Relaxed structures from a DFT study of B2H6 adsorbed on fluorinated monoclinic HfO2(-111), with 18.3 F per nm²

They can include metastable forms and reference structures, such as a clean host or a free molecule. Learned potentials proposed many of the starting structures, and made any amorphous part.

A slab (B2F48H6Hf36O48), relaxed in r2SCAN+rVV10 with the first 48 atoms held:
140
Lattice="11.8704 0 0 -4.9449 11.0328 0 0 0 32" pbc="T T F"
F 9.338 1.95 5.002
F 3.736 5.632 5
F -1.868 9.308 5
F 0.893 5.012 5.549
F 6.496 1.331 5.55
F 7.156 8.689 5.55
F 2.478 2.905 5.79
F 8.741 6.584 5.793
F 3.136 10.257 5.793
F -0.059 2.375 5.91
F 6.208 6.051 5.912
F 0.603 9.726 5.913
F 7.902 3.656 6.112
F 2.297 7.333 6.113
F -3.308 11.009 6.113
F 10.588 0.273 6.436
F 4.982 3.952 6.436
F -0.624 7.63 6.437
O 4.238 0.622 6.831
Hf 9.644 2.478 6.787
O -1.368 4.301 6.831
Hf 4.039 6.155 6.787
O 4.898 7.978 6.832
Hf -1.566 9.832 6.787
Hf 6.326 0.195 7.047
Hf 0.721 3.875 7.045
Hf 6.986 7.552 7.046
Hf 3.796 2.488 7.232
Hf -1.809 6.166 7.234
Hf 4.457 9.844 7.234
F 8.348 0.873 7.5
F 2.743 4.551 7.499
F -2.862 8.229 7.502
Hf 0.484 0.349 7.714
Hf 6.749 4.027 7.713
Hf 1.143 7.705 7.713
F 1.806 2.053 7.871
O 5.873 2.157 7.941
F 8.072 5.729 7.873
O 0.267 5.835 7.941
F 2.467 9.407 7.875
O 6.533 9.512 7.942
O -0.677 2.062 8.205
O 5.588 5.74 8.205
O -0.017 9.419 8.206
O 8.494 3.226 8.455
O 2.889 6.904 8.455
O -2.716 10.583 8.455
O 3.811 2.912 9.18
O -1.792 6.588 9.17
O 4.472 10.274 9.169
O 6.597 0.209 9.481
O 1.004 3.881 9.492
O 7.261 7.555 9.473
O 0.212 0.253 9.815
O 6.475 3.928 9.817
O 0.872 7.602 9.816
Hf 5.499 1.977 10.102
Hf -0.101 5.649 10.092
Hf 6.163 9.326 10.086
O 4.21 0.42 10.28
Hf -0.289 2.313 10.3
O -1.394 4.098 10.267
Hf 5.973 5.989 10.294
O 4.868 7.775 10.254
Hf 0.367 9.668 10.294
O 9.635 1.686 10.539
Hf 8.531 3.471 10.514
O 4.027 5.362 10.538
Hf 2.927 7.15 10.508
O -1.58 9.037 10.526
Hf -2.683 10.82 10.511
Hf 8.345 0.132 10.711
Hf 2.748 3.802 10.737
Hf -2.866 7.485 10.711
O 1.768 1.845 10.993
O 8.028 5.529 10.983
O 2.415 9.211 10.979
O 7.248 1.906 11.335
O -3.972 9.254 11.325
O 1.644 5.576 11.351
O -1.172 6.545 11.633
O 5.09 10.212 11.633
O 4.429 2.859 11.674
O 6.014 6.26 12.343
O 0.389 9.896 12.35
O -0.252 2.567 12.351
O 2.627 0.006 12.605
O 8.909 3.728 12.611
O 3.314 7.425 12.593
O 3.031 10.971 12.846
F 0.16 0.053 12.932
O 2.366 3.606 12.887
F 6.43 3.749 12.931
O -3.237 7.307 12.851
F 0.831 7.405 12.941
Hf 1.489 1.747 13.084
Hf 7.756 5.446 13.079
Hf 2.149 9.118 13.08
F 5.522 1.194 13.308
F -0.124 4.914 13.316
F 6.157 8.582 13.317
Hf 4.464 3.289 13.627
Hf -1.169 6.968 13.577
Hf 5.101 10.636 13.571
Hf 1.918 5.586 13.716
Hf -3.684 9.269 13.748
Hf 7.542 1.9 13.751
O 9.635 1.478 13.934
O 4.002 5.175 13.885
Hf -1.403 3.31 14.042
Hf 4.854 6.994 14.022
O -1.602 8.837 13.977
Hf -0.746 10.655 14.026
F 3.286 1.755 14.319
F -2.367 5.511 14.38
F 3.91 9.176 14.38
F 0.348 2.128 14.693
F 6.588 5.785 14.683
F 1.002 9.489 14.689
F 8.369 3.363 14.922
F 2.708 7.056 14.89
F -2.903 10.748 14.914
F 5.901 2.804 14.982
F 0.126 6.592 15.03
F 6.427 10.232 15.014
F 7.431 0.723 15.236
F 1.671 4.497 15.239
F 8.01 8.116 15.239
F 4.522 0.144 15.823
H 3.789 3.668 15.839
F -1.076 3.835 15.826
F 5.153 7.473 15.823
H 2.133 1.719 16.988
B 3.995 3.408 16.995
H 4.151 2.126 17.131
H 2.856 3.54 17.611
H 4.85 3.997 17.566
B 2.948 2.217 17.691
H 3.069 1.932 18.837

A slab (B2F48H6Hf36O48), relaxed in r2SCAN+rVV10 with the first 48 atoms held:
140
Lattice="11.8704 0 0 -4.9449 11.0328 0 0 0 32" pbc="T T F"
F 9.338 1.95 5.002
F 3.736 5.632 5
F -1.868 9.308 5
F 0.893 5.012 5.549
F 6.496 1.331 5.55
F 7.156 8.689 5.55
F 2.478 2.905 5.79
F 8.741 6.584 5.793
F 3.136 10.257 5.793
F -0.059 2.375 5.91
F 6.208 6.051 5.912
F 0.603 9.726 5.913
F 7.902 3.656 6.112
F 2.297 7.333 6.113
F -3.308 11.009 6.113
F 10.588 0.273 6.436
F 4.982 3.952 6.436
F -0.624 7.63 6.437
O 4.238 0.622 6.831
Hf 9.644 2.478 6.787
O -1.368 4.301 6.831
Hf 4.039 6.155 6.787
O 4.898 7.978 6.832
Hf -1.566 9.832 6.787
Hf 6.326 0.195 7.047
Hf 0.721 3.875 7.045
Hf 6.986 7.552 7.046
Hf 3.796 2.488 7.232
Hf -1.809 6.166 7.234
Hf 4.457 9.844 7.234
F 8.348 0.873 7.5
F 2.743 4.551 7.499
F -2.862 8.229 7.502
Hf 0.484 0.349 7.714
Hf 6.749 4.027 7.713
Hf 1.143 7.705 7.713
F 1.806 2.053 7.871
O 5.873 2.157 7.941
F 8.072 5.729 7.873
O 0.267 5.835 7.941
F 2.467 9.407 7.875
O 6.533 9.512 7.942
O -0.677 2.062 8.205
O 5.588 5.74 8.205
O -0.017 9.419 8.206
O 8.494 3.226 8.455
O 2.889 6.904 8.455
O -2.716 10.583 8.455
O 3.812 2.91 9.169
O -1.794 6.595 9.168
O 4.472 10.268 9.181
O 6.609 0.203 9.493
O 0.995 3.877 9.472
O 7.257 7.563 9.481
O 0.21 0.251 9.818
O 6.478 3.924 9.816
O 0.872 7.608 9.815
Hf 5.504 1.972 10.091
Hf -0.102 5.649 10.085
Hf 6.159 9.332 10.103
O 4.211 0.42 10.267
Hf -0.292 2.312 10.294
O -1.397 4.097 10.255
Hf 5.972 5.99 10.293
O 4.87 7.775 10.28
Hf 0.371 9.668 10.3
O 9.632 1.684 10.539
Hf 8.532 3.473 10.509
O 4.025 5.36 10.526
Hf 2.922 7.143 10.51
O -1.575 9.041 10.539
Hf -2.679 10.826 10.514
Hf 8.353 0.125 10.738
Hf 2.739 3.808 10.71
Hf -2.866 7.487 10.711
O 1.763 1.852 10.983
O 8.02 5.533 10.979
O 2.428 9.2 10.994
O 1.633 5.577 11.324
O -3.962 9.261 11.336
O 7.249 1.899 11.351
O 4.432 2.868 11.633
O -1.176 6.534 11.632
O 5.089 10.215 11.675
O -0.252 2.581 12.343
O 5.994 6.219 12.349
O 0.409 9.922 12.352
O 2.644 0.051 12.611
O 8.919 3.748 12.593
O 3.288 7.362 12.605
O -3.235 7.293 12.846
F 0.165 0.071 12.933
O 2.368 3.629 12.85
F 6.436 3.727 12.94
F 0.82 7.408 12.931
O 3.026 10.961 12.887
Hf 1.491 1.768 13.079
Hf 7.754 5.44 13.081
Hf 2.15 9.102 13.084
F 5.481 1.236 13.315
F -0.108 4.904 13.317
F 6.182 8.55 13.308
Hf 4.436 3.291 13.576
Hf -1.165 6.958 13.571
Hf 5.124 10.644 13.628
Hf 7.523 1.908 13.718
Hf 1.921 5.591 13.748
Hf -3.668 9.255 13.752
O 9.607 1.497 13.888
O -1.576 8.833 13.934
Hf -1.411 3.316 14.022
O 4.003 5.159 13.976
Hf 4.859 6.977 14.025
Hf -0.742 10.664 14.042
F 3.945 9.111 14.322
F 3.238 1.834 14.38
F -2.355 5.499 14.381
F 0.323 2.108 14.683
F 6.607 5.81 14.689
F 1.007 9.482 14.694
F 8.313 3.379 14.89
F 2.702 7.07 14.914
F -2.841 10.718 14.923
F 5.732 2.913 15.029
F 0.162 6.554 15.014
F 6.561 10.159 14.983
F 7.275 0.818 15.239
F 1.744 4.438 15.239
F 8.09 8.078 15.237
F 4.53 0.158 15.825
F -1.113 3.795 15.824
F 5.182 7.499 15.823
H 4.45 11.03 15.843
H 2.796 9.075 16.989
B 4.657 10.765 16.996
H 4.814 9.482 17.125
H 10.459 0.318 17.568
H 3.519 10.894 17.614
B 3.614 9.571 17.691
H 3.741 9.283 18.835

A slab (B2F48H6Hf36O48), relaxed in r2SCAN+rVV10 with the first 48 atoms held:
140
Lattice="11.8704 0 0 -4.9449 11.0328 0 0 0 32" pbc="T T F"
F 9.338 1.95 5.002
F 3.736 5.632 5
F -1.868 9.308 5
F 0.893 5.012 5.549
F 6.496 1.331 5.55
F 7.156 8.689 5.55
F 2.478 2.905 5.79
F 8.741 6.584 5.793
F 3.136 10.257 5.793
F -0.059 2.375 5.91
F 6.208 6.051 5.912
F 0.603 9.726 5.913
F 7.902 3.656 6.112
F 2.297 7.333 6.113
F -3.308 11.009 6.113
F 10.588 0.273 6.436
F 4.982 3.952 6.436
F -0.624 7.63 6.437
O 4.238 0.622 6.831
Hf 9.644 2.478 6.787
O -1.368 4.301 6.831
Hf 4.039 6.155 6.787
O 4.898 7.978 6.832
Hf -1.566 9.832 6.787
Hf 6.326 0.195 7.047
Hf 0.721 3.875 7.045
Hf 6.986 7.552 7.046
Hf 3.796 2.488 7.232
Hf -1.809 6.166 7.234
Hf 4.457 9.844 7.234
F 8.348 0.873 7.5
F 2.743 4.551 7.499
F -2.862 8.229 7.502
Hf 0.484 0.349 7.714
Hf 6.749 4.027 7.713
Hf 1.143 7.705 7.713
F 1.806 2.053 7.871
O 5.873 2.157 7.941
F 8.072 5.729 7.873
O 0.267 5.835 7.941
F 2.467 9.407 7.875
O 6.533 9.512 7.942
O -0.677 2.062 8.205
O 5.588 5.74 8.205
O -0.017 9.419 8.206
O 8.494 3.226 8.455
O 2.889 6.904 8.455
O -2.716 10.583 8.455
O 3.811 2.913 9.179
O -1.792 6.589 9.17
O 4.472 10.273 9.169
O 6.598 0.207 9.482
O 1.003 3.881 9.491
O 7.26 7.554 9.472
O 0.212 0.254 9.816
O 6.476 3.929 9.817
O 0.873 7.603 9.816
Hf 5.5 1.976 10.101
Hf -0.101 5.65 10.092
Hf 6.163 9.326 10.085
O 4.21 0.42 10.282
Hf -0.289 2.314 10.299
O -1.394 4.098 10.265
Hf 5.974 5.99 10.294
O 4.868 7.775 10.256
Hf 0.368 9.668 10.295
O 9.635 1.686 10.539
Hf 8.531 3.471 10.513
O 4.027 5.362 10.539
Hf 2.927 7.15 10.509
O -1.58 9.037 10.527
Hf -2.683 10.82 10.511
Hf 8.345 0.132 10.713
Hf 2.747 3.804 10.735
Hf -2.866 7.486 10.711
O 1.769 1.846 10.992
O 8.028 5.53 10.984
O 2.417 9.21 10.982
O 7.249 1.906 11.334
O 1.644 5.577 11.348
O -3.972 9.254 11.322
O -1.173 6.545 11.633
O 5.09 10.212 11.633
O 4.429 2.862 11.671
O -0.25 2.571 12.349
O 6.013 6.259 12.345
O 0.391 9.898 12.352
O 2.622 -0.001 12.605
O 8.91 3.728 12.61
O 3.315 7.419 12.596
O 3.032 10.971 12.848
F 0.16 0.056 12.931
O 2.369 3.611 12.888
F 6.431 3.753 12.923
O -3.235 7.309 12.851
F 0.832 7.405 12.941
Hf 1.489 1.749 13.079
Hf 7.758 5.447 13.079
Hf 2.15 9.116 13.084
F 5.527 1.198 13.304
F -0.12 4.916 13.319
F 6.161 8.584 13.32
Hf 4.466 3.288 13.622
Hf -1.168 6.971 13.577
Hf 5.102 10.637 13.571
Hf 7.545 1.904 13.748
Hf 1.921 5.588 13.723
Hf -3.68 9.274 13.749
O 9.638 1.48 13.932
O 4.006 5.171 13.913
Hf -1.401 3.312 14.043
Hf 4.857 6.994 14.024
O -1.599 8.839 13.981
Hf -0.744 10.659 14.028
F 3.289 1.748 14.298
F -2.365 5.512 14.378
F 3.914 9.176 14.38
F 0.354 2.134 14.692
F 6.595 5.791 14.684
F 1.003 9.494 14.692
F 8.373 3.365 14.922
F 2.704 7.068 14.89
F -2.896 10.749 14.92
F 5.908 2.817 14.974
F 0.125 6.597 15.032
F 6.43 10.236 15.015
F 7.434 0.732 15.238
F 1.674 4.508 15.249
F 8.014 8.121 15.242
F 4.535 0.182 15.812
F -1.076 3.836 15.826
F 5.152 7.47 15.827
H 3.837 3.604 15.889
B 3.622 3.066 16.943
H 2.668 2.376 17.063
H 4.692 2.428 17.324
H 3.623 4.001 17.851
H 5.679 4.139 17.9
B 4.774 3.429 18.188
H 4.631 2.974 19.275

A slab (B2F48H6Hf36O48), relaxed in r2SCAN+rVV10 with the first 48 atoms held:
140
Lattice="11.8704 0 0 -4.9449 11.0328 0 0 0 32" pbc="T T F"
F 9.338 1.95 5.002
F 3.736 5.632 5
F -1.868 9.308 5
F 0.893 5.012 5.549
F 6.496 1.331 5.55
F 7.156 8.689 5.55
F 2.478 2.905 5.79
F 8.741 6.584 5.793
F 3.136 10.257 5.793
F -0.059 2.375 5.91
F 6.208 6.051 5.912
F 0.603 9.726 5.913
F 7.902 3.656 6.112
F 2.297 7.333 6.113
F -3.308 11.009 6.113
F 10.588 0.273 6.436
F 4.982 3.952 6.436
F -0.624 7.63 6.437
O 4.238 0.622 6.831
Hf 9.644 2.478 6.787
O -1.368 4.301 6.831
Hf 4.039 6.155 6.787
O 4.898 7.978 6.832
Hf -1.566 9.832 6.787
Hf 6.326 0.195 7.047
Hf 0.721 3.875 7.045
Hf 6.986 7.552 7.046
Hf 3.796 2.488 7.232
Hf -1.809 6.166 7.234
Hf 4.457 9.844 7.234
F 8.348 0.873 7.5
F 2.743 4.551 7.499
F -2.862 8.229 7.502
Hf 0.484 0.349 7.714
Hf 6.749 4.027 7.713
Hf 1.143 7.705 7.713
F 1.806 2.053 7.871
O 5.873 2.157 7.941
F 8.072 5.729 7.873
O 0.267 5.835 7.941
F 2.467 9.407 7.875
O 6.533 9.512 7.942
O -0.677 2.062 8.205
O 5.588 5.74 8.205
O -0.017 9.419 8.206
O 8.494 3.226 8.455
O 2.889 6.904 8.455
O -2.716 10.583 8.455
O 3.811 2.912 9.18
O -1.792 6.588 9.17
O 4.472 10.273 9.169
O 6.597 0.209 9.481
O 1.004 3.881 9.492
O 7.26 7.555 9.473
O 0.212 0.253 9.815
O 6.475 3.928 9.817
O 0.872 7.602 9.816
Hf 5.499 1.976 10.102
Hf -0.101 5.649 10.092
Hf 6.163 9.326 10.086
O 4.21 0.42 10.28
Hf -0.289 2.313 10.3
O -1.394 4.098 10.266
Hf 5.973 5.989 10.294
O 4.868 7.775 10.255
Hf 0.367 9.668 10.294
O 9.635 1.686 10.539
Hf 8.531 3.471 10.514
O 4.027 5.362 10.538
Hf 2.927 7.15 10.509
O -1.58 9.037 10.526
Hf -2.683 10.821 10.511
Hf 8.345 0.132 10.711
Hf 2.748 3.802 10.737
Hf -2.867 7.486 10.711
O 1.767 1.845 10.993
O 8.028 5.529 10.983
O 2.415 9.211 10.979
O 7.248 1.906 11.335
O -3.972 9.254 11.325
O 1.644 5.576 11.351
O -1.173 6.545 11.633
O 5.09 10.212 11.633
O 4.429 2.86 11.674
O 6.013 6.259 12.343
O 0.389 9.896 12.35
O -0.252 2.567 12.351
O 2.628 0.007 12.605
O 8.91 3.728 12.611
O 3.314 7.425 12.593
O 3.031 10.971 12.846
F 0.16 0.053 12.931
O 2.366 3.606 12.887
F 6.43 3.749 12.932
O -3.237 7.307 12.851
F 0.831 7.405 12.941
Hf 1.489 1.747 13.084
Hf 7.756 5.446 13.079
Hf 2.149 9.118 13.081
F 5.522 1.194 13.308
F -0.124 4.914 13.316
F 6.157 8.582 13.317
Hf 4.464 3.289 13.627
Hf -1.169 6.968 13.577
Hf 5.101 10.636 13.571
Hf 1.918 5.585 13.717
Hf -3.684 9.269 13.749
Hf 7.542 1.9 13.751
O 9.634 1.478 13.934
O 4.002 5.175 13.888
Hf -1.403 3.309 14.042
Hf 4.855 6.994 14.022
O -1.603 8.837 13.977
Hf -0.746 10.655 14.025
F 3.285 1.756 14.321
F -2.367 5.512 14.38
F 3.91 9.176 14.38
F 0.347 2.127 14.693
F 6.589 5.786 14.683
F 1.002 9.489 14.689
F 8.369 3.363 14.922
F 2.708 7.057 14.89
F -2.903 10.748 14.914
F 5.901 2.805 14.982
F 0.126 6.592 15.03
F 6.428 10.232 15.014
F 7.431 0.723 15.237
F 1.67 4.495 15.239
F 8.01 8.116 15.24
F 4.521 0.145 15.823
H 3.79 3.671 15.843
F -1.076 3.835 15.825
F 5.153 7.473 15.823
H 2.125 1.724 16.987
B 3.993 3.407 16.998
H 4.144 2.124 17.131
H 2.853 3.541 17.612
H 4.849 3.991 17.572
B 2.942 2.218 17.691
H 3.062 1.93 18.836
